Relaxed crystal structures

Y3BO6 (Cmc21), relaxed in PBE0:
{"group": "Cmc2_1", "cell": {"a": 8.691, "b": 10.905, "c": 5.112}, "sites": [["Y", "4a", 0, 0.1051, 0], ["Y", "8b", 0.1913, 0.3911, 0.045], ["B", "4a", 0, 0.3062, 0.5983], ["O", "4a", 0, 0.2953, 0.3053], ["O", "4a", 0, 0.4358, 0.7015], ["O", "8b", 0.1377, 0.2448, 0.722], ["O", "8b", 0.1606, 0.0138, 0.2759]]}

Y3BO6 (R3c), relaxed in HSE06:
{"group": "R3c", "cell": {"a": 11.07, "c": 7.782}, "sites": [["Y", "18b", 0.0183, 0.5038, 0], ["B", "6a", 0, 0, 0.2335], ["O", "18b", 0.0119, 0.3954, 0.7481], ["O", "18b", 0.1316, 0.0188, 0.7367]]}

Sc3AlO6 (Pna21), relaxed in HSE06:
{"group": "Pna2_1", "cell": {"a": 5.284, "b": 8.989, "c": 9.724}, "sites": [["Sc", "4a", 0.1825, 0.1513, 0.5807], ["Sc", "4a", 0.6711, 0.0431, 0.8045], ["Sc", "4a", 0.8102, 0.1572, 0.3041], ["Al", "4a", 0.1598, 0.1588, 0.0065], ["O", "4a", 0.976, 0.3267, 0.4239], ["O", "4a", 0.5037, 0.5015, 0.4361], ["O", "4a", 0.6466, 0.9958, 0.2001], ["O", "4a", 0.1511, 0.1565, 0.1906], ["O", "4a", 0.8444, 0.173, 0.6736], ["O", "4a", 0.4772, 0.1849, 0.9499]]}

Sc3AlO6 (Pna21), relaxed in HSE06:
{"group": "Pna2_1", "cell": {"a": 10.227, "b": 8.484, "c": 5.113}, "sites": [["Sc", "4a", 0.3813, 0.3565, 0.505], ["Sc", "4a", 0.1057, 0.4524, 0.4955], ["Sc", "4a", 0.3463, 0.5562, 0.0024], ["Al", "4a", 0.1293, 0.2432, 0.0006], ["O", "4a", 0.2226, 0.0631, 0.1331], ["O", "4a", 0.0319, 0.2463, 0.3204], ["O", "4a", 0.2349, 0.2436, 0.6893], ["O", "4a", 0.0281, 0.4023, 0.8489], ["O", "4a", 0.2467, 0.3859, 0.1911], ["O", "4a", 0.0159, 0.0753, 0.818]]}

Sc3GaO6 (Pna21), relaxed in HSE06:
{"group": "Pna2_1", "cell": {"a": 5.323, "b": 9.066, "c": 9.805}, "sites": [["Sc", "4a", 0.1869, 0.1516, 0.5807], ["Sc", "4a", 0.6744, 0.0395, 0.7995], ["Sc", "4a", 0.8089, 0.1575, 0.3058], ["Ga", "4a", 0.1666, 0.156, 0.0048], ["O", "4a", 0.9782, 0.3255, 0.424], ["O", "4a", 0.5104, 0.4965, 0.4336], ["O", "4a", 0.6493, 0.9961, 0.2008], ["O", "4a", 0.1533, 0.157, 0.195], ["O", "4a", 0.8468, 0.1717, 0.671], ["O", "4a", 0.4935, 0.1773, 0.9447]]}
